Relaxed surfaces of MgCoSnO4 (Imma)

Miller indices refer to the conventional cell with roughly a = 6.0 Å, b = 6.2 Å, c = 8.6 Å. A slab's termination, or an adsorbate's site, needn't be the most stable one. Unless it was free, the lattice is the bulk crystal's, which may come from another functional.

A (110) slab with CO added as an adsorbate (1 C, 8 Co, 8 Mg, 33 O and 8 Sn atoms), relaxed in r2SCAN with the first 15 atoms held:
58
Lattice="8.5983 0 0 0 8.6602 0 0 0 22.9758" pbc="T T F"
Co 2.394 3.968 6.79
O 6.6 2.434 6.917
O 0.223 4.251 6.887
O 2.316 6.597 6.886
O 1.996 2.105 6.994
O 4.237 4.509 7.037
O 4.2 8.647 6.975
Mg 2.2 0.029 7.071
O 0.143 0.203 7.103
Sn 8.552 2.219 7.099
Mg 6.654 4.435 7.074
O 6.259 6.343 7.068
Sn 4.327 6.67 7.098
Co 5.476 1.103 7.937
Co 1.119 5.595 8.095
Sn 8.59 0.001 9.145
O 2.033 0.055 9.117
O 2.285 4.204 9.085
Sn 4.345 4.305 9.126
O 6.37 4.436 9.107
O 0.072 2.098 9.155
Mg 2.164 2.105 9.208
O 4.268 2.231 9.221
O 4.358 6.396 9.167
Mg 6.441 6.519 9.152
O 6.564 8.581 9.223
O 8.517 6.573 9.274
Co 7.428 3.212 10.244
Co 3.121 7.534 10.247
O 4.221 4.183 11.214
Sn 4.288 2.092 11.34
O 2.262 2.182 11.26
Mg 2.154 4.249 11.346
O 0.061 4.359 11.317
O 8.568 8.526 11.263
O 4.372 8.652 11.325
Mg 6.467 8.656 11.277
O 6.33 2.041 11.367
O 2.068 6.327 11.411
Sn 0.045 6.451 11.356
O 6.586 6.555 11.401
Co 5.417 5.171 12.388
Co 1.18 0.998 12.539
O 4.436 1.881 13.38
Mg 6.491 2.06 13.411
Sn 0.015 4.068 13.377
O 1.946 4.39 13.422
Sn 4.255 8.52 13.378
O 6.303 0 13.478
O 8.49 2.093 13.503
O 8.548 6.249 13.452
Mg 2.219 6.344 13.502
O 6.612 4.151 13.604
O 4.592 6.507 13.646
O 2.301 8.341 13.56
Co 6.701 6.799 13.704
C 2.732 5.808 15.768
O 3.131 5.323 16.7

A (110) slab with CO added as an adsorbate (1 C, 8 Co, 8 Mg, 33 O and 8 Sn atoms), relaxed in r2SCAN with the first 15 atoms held:
58
Lattice="8.5983 0 0 0 8.6602 0 0 0 22.9758" pbc="T T F"
Co 2.394 3.968 6.79
O 6.6 2.434 6.917
O 0.223 4.251 6.887
O 2.316 6.597 6.886
O 1.996 2.105 6.994
O 4.237 4.509 7.037
O 4.2 8.647 6.975
Mg 2.2 0.029 7.071
O 0.143 0.203 7.103
Sn 8.552 2.219 7.099
Mg 6.654 4.435 7.074
O 6.259 6.343 7.068
Sn 4.327 6.67 7.098
Co 5.476 1.103 7.937
Co 1.119 5.595 8.095
Sn 8.588 0.002 9.144
O 2.033 0.062 9.119
O 2.284 4.201 9.094
Sn 4.345 4.306 9.13
O 6.368 4.421 9.101
Mg 6.445 6.515 9.147
O 0.074 2.1 9.158
Mg 2.167 2.104 9.216
O 4.269 2.233 9.234
O 4.351 6.396 9.163
O 6.562 8.589 9.212
O 8.526 6.579 9.268
Co 7.424 3.205 10.249
Co 3.118 7.538 10.239
O 4.229 4.196 11.227
O 4.366 -0.001 11.329
O 2.268 2.186 11.281
Mg 2.14 4.251 11.334
O 0.051 4.359 11.326
O 6.56 6.539 11.282
O 8.558 8.532 11.267
Mg 6.454 8.626 11.266
O 6.337 2.023 11.384
Sn 4.297 2.107 11.351
O 2.043 6.33 11.386
Sn 0.007 6.457 11.362
Co 5.465 5.238 12.35
Co 1.172 0.994 12.546
O 4.465 1.868 13.397
Mg 6.508 2.049 13.418
Sn 0.01 4.091 13.386
O 1.933 4.433 13.434
Mg 2.345 6.331 13.407
O 8.471 6.269 13.44
Sn 4.255 8.522 13.376
O 8.496 2.11 13.515
O 6.313 8.588 13.501
O 6.604 4.173 13.61
O 4.508 6.497 13.607
O 2.3 8.326 13.569
Co 6.678 6.78 14.026
C 6.624 6.413 15.864
O 6.588 6.144 16.966

A (110) slab (8 Co, 8 Mg, 32 O and 8 Sn atoms), relaxed in r2SCAN with the first 15 atoms held:
56
Lattice="8.5983 0 0 0 8.6602 0 0 0 22.9758" pbc="T T F"
Co 2.394 3.968 6.79
O 6.6 2.434 6.917
O 0.223 4.251 6.887
O 2.316 6.597 6.886
O 1.996 2.105 6.994
O 4.237 4.509 7.037
O 4.2 8.647 6.975
Mg 2.2 0.029 7.071
O 0.143 0.203 7.103
Sn 8.552 2.219 7.099
Mg 6.654 4.435 7.074
O 6.259 6.343 7.068
Sn 4.327 6.67 7.098
Co 5.476 1.103 7.937
Co 1.119 5.595 8.095
Sn 8.589 0.001 9.146
O 2.033 0.057 9.114
O 2.284 4.2 9.083
Sn 4.345 4.305 9.124
O 6.37 4.434 9.109
O 0.072 2.098 9.156
Mg 2.166 2.102 9.206
O 4.269 2.231 9.222
O 4.361 6.396 9.165
Mg 6.444 6.519 9.152
O 6.563 8.582 9.224
O 8.517 6.574 9.276
Co 7.43 3.212 10.247
Co 3.131 7.543 10.237
O 4.215 4.184 11.212
Sn 4.289 2.097 11.34
O 2.262 2.176 11.262
Mg 2.141 4.238 11.329
O 0.06 4.361 11.32
O 8.568 8.528 11.268
O 4.372 8.659 11.329
Mg 6.466 8.657 11.278
O 6.331 2.042 11.372
O 2.071 6.322 11.376
Sn 0.045 6.454 11.362
O 6.582 6.558 11.398
Co 5.426 5.164 12.376
Co 1.179 0.996 12.549
O 4.44 1.892 13.381
Mg 6.498 2.068 13.416
Sn 0.026 4.088 13.387
O 1.957 4.413 13.416
O 8.529 6.249 13.446
Mg 2.363 6.319 13.408
Sn 4.255 8.537 13.384
O 8.497 2.11 13.505
O 6.296 8.652 13.493
O 6.614 4.164 13.604
O 4.53 6.503 13.601
O 2.304 8.319 13.563
Co 6.687 6.785 13.702

A (110) slab with H2O added as an adsorbate (8 Co, 2 H, 8 Mg, 33 O and 8 Sn atoms), relaxed in r2SCAN with the first 15 atoms held:
59
Lattice="8.5983 0 0 0 8.6602 0 0 0 22.9758" pbc="T T F"
Co 2.394 3.968 6.79
O 6.6 2.434 6.917
O 0.223 4.251 6.887
O 2.316 6.597 6.886
O 1.996 2.105 6.994
O 4.237 4.509 7.037
O 4.2 8.647 6.975
Mg 2.2 0.029 7.071
O 0.143 0.203 7.103
Sn 8.552 2.219 7.099
Mg 6.654 4.435 7.074
O 6.259 6.343 7.068
Sn 4.327 6.67 7.098
Co 5.476 1.103 7.937
Co 1.119 5.595 8.095
Sn 8.582 0.007 9.136
O 2.031 0.06 9.111
O 2.288 4.208 9.116
O 6.359 4.425 9.112
O 0.068 2.104 9.154
Mg 2.162 2.105 9.199
O 4.269 2.245 9.222
Sn 4.345 4.326 9.18
O 4.347 6.4 9.17
Mg 6.431 6.516 9.162
O 8.511 6.578 9.232
O 6.553 8.59 9.199
Co 7.398 3.19 10.249
Co 3.101 7.525 10.236
O 8.568 8.532 11.239
Mg 6.44 8.62 11.24
Sn 4.286 2.062 11.313
O 2.256 2.167 11.261
O 4.185 4.134 11.326
Mg 2.116 4.23 11.311
O 0.042 4.327 11.312
Sn 0.014 6.437 11.303
O 6.603 6.59 11.305
O 4.331 8.643 11.33
O 6.327 1.987 11.381
O 2.028 6.313 11.375
Co 1.147 0.999 12.489
Co 4.731 4.563 13.248
Co 6.445 6.529 13.318
O 4.465 1.85 13.394
Mg 6.548 1.911 13.409
Sn 8.533 4.083 13.364
O 8.464 6.198 13.383
Mg 2.124 6.416 13.415
Sn 4.202 8.475 13.385
O 6.225 8.499 13.447
O 8.512 2.105 13.506
O 1.892 4.442 13.451
O 4.306 6.465 13.631
O 2.24 8.392 13.566
O 6.561 4.051 13.714
H 2.896 3.987 14.529
H 3.969 2.893 14.671
O 3.816 3.83 14.918

A (110) slab with H2O added as an adsorbate (8 Co, 2 H, 8 Mg, 33 O and 8 Sn atoms), relaxed in r2SCAN with the first 15 atoms held:
59
Lattice="8.5983 0 0 0 8.6602 0 0 0 22.9758" pbc="T T F"
Co 2.394 3.968 6.79
O 6.6 2.434 6.917
O 0.223 4.251 6.887
O 2.316 6.597 6.886
O 1.996 2.105 6.994
O 4.237 4.509 7.037
O 4.2 8.647 6.975
Mg 2.2 0.029 7.071
O 0.143 0.203 7.103
Sn 8.552 2.219 7.099
Mg 6.654 4.435 7.074
O 6.259 6.343 7.068
Sn 4.327 6.67 7.098
Co 5.476 1.103 7.937
Co 1.119 5.595 8.095
Sn 8.589 0 9.14
O 2.033 0.056 9.125
O 2.284 4.211 9.104
Sn 4.342 4.309 9.137
O 6.366 4.43 9.1
Mg 6.434 6.52 9.148
O 0.073 2.098 9.156
Mg 2.163 2.11 9.216
O 4.264 2.234 9.233
O 4.345 6.399 9.168
O 6.563 8.588 9.212
O 8.518 6.574 9.256
Co 7.414 3.202 10.233
Co 3.102 7.52 10.263
O 4.241 4.198 11.24
O 2.265 2.192 11.271
O 0.047 4.351 11.314
Sn 0.009 6.436 11.333
O 6.568 6.544 11.308
O 8.562 8.515 11.259
O 4.365 8.635 11.34
Mg 6.46 8.645 11.26
O 6.325 2.029 11.363
Sn 4.288 2.097 11.351
Mg 2.165 4.27 11.371
O 2.033 6.337 11.454
Co 5.481 5.207 12.396
Co 1.189 0.979 12.516
O 4.432 1.864 13.391
Mg 6.49 2.044 13.408
Sn 8.586 4.015 13.361
O 1.899 4.385 13.435
Sn 4.268 8.504 13.387
O 6.331 0.03 13.464
O 8.495 2.044 13.491
O 8.512 6.246 13.458
O 6.61 4.091 13.604
Mg 1.978 6.389 13.605
O 2.318 8.334 13.57
O 4.831 6.54 13.768
Co 6.776 6.9 13.856
H 3.815 6.019 15.075
H 2.755 4.91 15.229
O 2.904 5.853 15.425

A (110) slab with H2O added as an adsorbate (8 Co, 2 H, 8 Mg, 33 O and 8 Sn atoms), relaxed in r2SCAN with the first 15 atoms held:
59
Lattice="8.5983 0 0 0 8.6602 0 0 0 22.9758" pbc="T T F"
Co 2.394 3.968 6.79
O 6.6 2.434 6.917
O 0.223 4.251 6.887
O 2.316 6.597 6.886
O 1.996 2.105 6.994
O 4.237 4.509 7.037
O 4.2 8.647 6.975
Mg 2.2 0.029 7.071
O 0.143 0.203 7.103
Sn 8.552 2.219 7.099
Mg 6.654 4.435 7.074
O 6.259 6.343 7.068
Sn 4.327 6.67 7.098
Co 5.476 1.103 7.937
Co 1.119 5.595 8.095
O 2.033 0.063 9.12
O 2.286 4.203 9.097
Sn 4.348 4.309 9.132
O 6.371 4.42 9.098
Mg 6.446 6.514 9.142
Sn 8.588 8.658 9.145
O 0.075 2.097 9.158
Mg 2.169 2.105 9.215
O 4.271 2.237 9.237
O 4.35 6.399 9.162
O 6.562 8.588 9.206
O 8.526 6.575 9.27
Co 7.422 3.199 10.246
Co 3.118 7.541 10.244
O 4.24 4.208 11.233
O 4.363 0.005 11.335
O 2.268 2.193 11.274
Mg 2.144 4.257 11.328
O 0.041 4.352 11.335
O 6.552 6.536 11.265
O 8.547 8.526 11.27
Mg 6.442 8.625 11.254
O 6.338 2.017 11.381
Sn 4.297 2.117 11.357
O 2.034 6.33 11.379
Sn 8.596 6.451 11.37
Co 5.468 5.27 12.364
Co 1.177 0.992 12.534
O 4.451 1.888 13.396
Mg 6.519 2.017 13.412
Sn 0.031 4.079 13.39
O 1.954 4.433 13.426
O 8.457 6.235 13.445
Mg 2.349 6.337 13.395
Sn 4.244 8.537 13.385
O 8.514 2.104 13.515
O 6.293 8.63 13.539
O 6.595 4.089 13.646
O 4.487 6.512 13.611
O 2.288 8.333 13.567
Co 6.694 6.844 14.049
H 6.438 4.815 14.954
O 6.492 5.595 15.644
H 5.606 5.665 16.015

A (110) slab with H2O added as an adsorbate (8 Co, 2 H, 8 Mg, 33 O and 8 Sn atoms), relaxed in r2SCAN with the first 15 atoms held:
59
Lattice="8.5983 0 0 0 8.6602 0 0 0 22.9758" pbc="T T F"
Co 2.394 3.968 6.79
O 6.6 2.434 6.917
O 0.223 4.251 6.887
O 2.316 6.597 6.886
O 1.996 2.105 6.994
O 4.237 4.509 7.037
O 4.2 8.647 6.975
Mg 2.2 0.029 7.071
O 0.143 0.203 7.103
Sn 8.552 2.219 7.099
Mg 6.654 4.435 7.074
O 6.259 6.343 7.068
Sn 4.327 6.67 7.098
Co 5.476 1.103 7.937
Co 1.119 5.595 8.095
Sn 8.58 0 9.131
O 2.028 0.063 9.121
O 2.289 4.203 9.095
O 6.373 4.419 9.095
Mg 6.436 6.509 9.148
O 0.07 2.097 9.161
Mg 2.178 2.106 9.192
Sn 4.352 4.308 9.159
O 4.352 6.399 9.162
O 8.514 6.58 9.249
O 6.555 8.586 9.204
O 4.272 2.23 9.252
Co 3.121 7.534 10.233
Co 7.404 3.202 10.252
O 2.263 2.193 11.248
Mg 6.435 8.616 11.244
O 4.25 4.2 11.265
O 0.036 4.348 11.332
Mg 2.142 4.254 11.319
O 2.02 6.333 11.344
Sn 8.584 6.432 11.333
O 6.56 6.544 11.278
O 8.543 8.531 11.256
O 6.326 2 11.381
Sn 4.29 2.112 11.381
O 4.341 8.65 11.372
Co 1.095 1.085 12.393
Co 5.481 5.346 12.523
O 4.431 1.798 13.431
Mg 6.482 2.088 13.404
Sn 8.59 4.096 13.405
O 1.929 4.347 13.399
O 0.084 6.299 13.426
Mg 2.26 6.27 13.362
Sn 4.334 8.448 13.41
O 4.23 6.491 13.542
O 6.365 8.649 13.501
O 8.499 2.092 13.562
O 6.609 4.109 13.564
O 2.241 8.405 13.595
Co 7.858 7.826 14.227
H 1.707 8.534 14.461
H 0.393 0.893 15.31
O 0.473 8.594 15.413

A (110) slab with H2O added as an adsorbate (8 Co, 2 H, 8 Mg, 33 O and 8 Sn atoms), relaxed in r2SCAN with the first 15 atoms held:
59
Lattice="8.5983 0 0 0 8.6602 0 0 0 22.9758" pbc="T T F"
Co 2.394 3.968 6.79
O 6.6 2.434 6.917
O 0.223 4.251 6.887
O 2.316 6.597 6.886
O 1.996 2.105 6.994
O 4.237 4.509 7.037
O 4.2 8.647 6.975
Mg 2.2 0.029 7.071
O 0.143 0.203 7.103
Sn 8.552 2.219 7.099
Mg 6.654 4.435 7.074
O 6.259 6.343 7.068
Sn 4.327 6.67 7.098
Co 5.476 1.103 7.937
Co 1.119 5.595 8.095
Sn 8.581 0.002 9.137
O 2.025 0.062 9.123
O 2.288 4.203 9.093
O 6.373 4.423 9.096
Mg 6.435 6.513 9.149
O 0.07 2.098 9.159
Mg 2.175 2.108 9.193
O 4.273 2.235 9.24
Sn 4.35 4.313 9.155
O 4.353 6.402 9.162
O 8.511 6.579 9.246
O 6.557 8.587 9.209
Co 7.405 3.2 10.245
Co 3.121 7.535 10.239
O 2.261 2.193 11.247
Mg 2.152 4.249 11.329
O 4.255 4.202 11.257
O 0.039 4.336 11.338
O 2.018 6.318 11.338
Sn 8.591 6.423 11.322
O 6.57 6.544 11.293
O 8.546 8.521 11.271
Mg 6.428 8.617 11.253
O 4.35 8.658 11.348
O 6.333 2.004 11.379
Sn 4.292 2.113 11.362
Co 1.177 1.017 12.425
Co 5.477 5.344 12.523
O 4.411 1.835 13.399
Mg 6.446 2.099 13.398
Sn 0 4.07 13.4
O 1.924 4.363 13.414
O 0.078 6.274 13.436
Mg 2.267 6.309 13.365
Sn 4.238 8.472 13.398
O 6.293 0.022 13.541
O 4.252 6.491 13.529
O 8.493 2.058 13.573
O 6.625 4.107 13.582
O 2.231 8.38 13.606
Co 7.697 7.681 14.152
H 0.131 1.054 14.851
H 1.19 8.616 14.86
O 0.296 0.158 15.28

A (110) slab with H2O added as an adsorbate (8 Co, 2 H, 8 Mg, 33 O and 8 Sn atoms), relaxed in r2SCAN with the first 15 atoms held:
59
Lattice="8.5983 0 0 0 8.6602 0 0 0 22.9758" pbc="T T F"
Co 2.394 3.968 6.79
O 6.6 2.434 6.917
O 0.223 4.251 6.887
O 2.316 6.597 6.886
O 1.996 2.105 6.994
O 4.237 4.509 7.037
O 4.2 8.647 6.975
Mg 2.2 0.029 7.071
O 0.143 0.203 7.103
Sn 8.552 2.219 7.099
Mg 6.654 4.435 7.074
O 6.259 6.343 7.068
Sn 4.327 6.67 7.098
Co 5.476 1.103 7.937
Co 1.119 5.595 8.095
Sn 8.586 0.002 9.144
O 2.03 0.064 9.121
O 2.289 4.2 9.097
Sn 4.353 4.305 9.139
O 6.376 4.419 9.096
Mg 6.439 6.518 9.134
O 0.074 2.1 9.16
Mg 2.176 2.103 9.216
O 4.351 6.397 9.163
O 8.511 6.577 9.25
O 6.56 8.595 9.206
O 4.279 2.234 9.254
Co 7.411 3.192 10.246
Co 3.119 7.541 10.244
O 4.259 4.209 11.241
O 4.368 0.005 11.34
O 2.268 2.199 11.275
Mg 2.162 4.267 11.312
O 2.01 6.323 11.332
Sn 8.583 6.438 11.336
O 6.552 6.54 11.257
O 8.536 8.524 11.27
Mg 6.436 8.62 11.25
O 6.341 2.022 11.413
Sn 4.296 2.118 11.384
O 0.02 4.337 11.356
Co 5.384 5.416 12.387
Co 1.163 1.011 12.524
O 4.467 1.829 13.424
Mg 6.504 1.982 13.428
Sn 0.095 4.069 13.4
O 2.008 4.392 13.398
O 0.04 6.226 13.423
Mg 2.228 6.359 13.383
Sn 4.222 8.475 13.388
O 8.479 2.114 13.55
O 4.242 6.486 13.528
O 2.238 8.384 13.544
O 6.312 8.591 13.539
O 6.577 4.129 13.643
Co 7.206 7.175 14.324
H 6.505 4.658 14.496
O 6.97 5.818 15.574
H 6.343 5.932 16.292

A (110) slab (8 Co, 8 Mg, 32 O and 8 Sn atoms), relaxed in r2SCAN with the first 15 atoms held:
56
Lattice="8.5983 0 0 0 8.6602 0 0 0 22.9758" pbc="T T F"
Co 2.394 3.968 6.79
O 6.6 2.434 6.917
O 0.223 4.251 6.887
O 2.316 6.597 6.886
O 1.996 2.105 6.994
O 4.237 4.509 7.037
O 4.2 8.647 6.975
Mg 2.2 0.029 7.071
O 0.143 0.203 7.103
Sn 8.552 2.219 7.099
Mg 6.654 4.435 7.074
O 6.259 6.343 7.068
Sn 4.327 6.67 7.098
Co 5.476 1.103 7.937
Co 1.119 5.595 8.095
Sn 8.583 0 9.146
O 2.021 0.065 9.136
O 2.292 4.209 9.085
O 6.378 4.42 9.088
Mg 6.44 6.507 9.143
O 0.075 2.095 9.161
Mg 2.182 2.116 9.177
O 4.279 2.239 9.228
Sn 4.355 4.318 9.155
O 4.351 6.404 9.16
O 6.563 8.583 9.206
O 8.517 6.579 9.258
Co 7.411 3.201 10.239
Co 3.112 7.522 10.25
O 2.29 2.236 11.218
Mg 6.402 8.598 11.239
O 4.338 0 11.341
Sn 4.311 2.114 11.348
O 4.268 4.205 11.261
Mg 2.165 4.269 11.331
O 2.01 6.299 11.328
Sn 8.572 6.391 11.34
O 6.552 6.514 11.255
O 8.53 8.517 11.324
O 6.337 2.005 11.355
O 0.041 4.306 11.37
Co 1.306 1.058 12.406
Co 5.49 5.356 12.535
O 6.352 0.005 13.432
O 4.416 1.82 13.393
Mg 6.436 2.066 13.378
Sn 0.001 3.994 13.425
Mg 2.209 6.352 13.378
O 0.08 6.452 13.416
Sn 4.264 8.454 13.401
O 8.49 1.92 13.542
O 1.892 4.375 13.45
O 4.222 6.477 13.51
O 6.644 4.068 13.584
Co 8.201 8.311 13.628
O 2.224 8.402 13.555
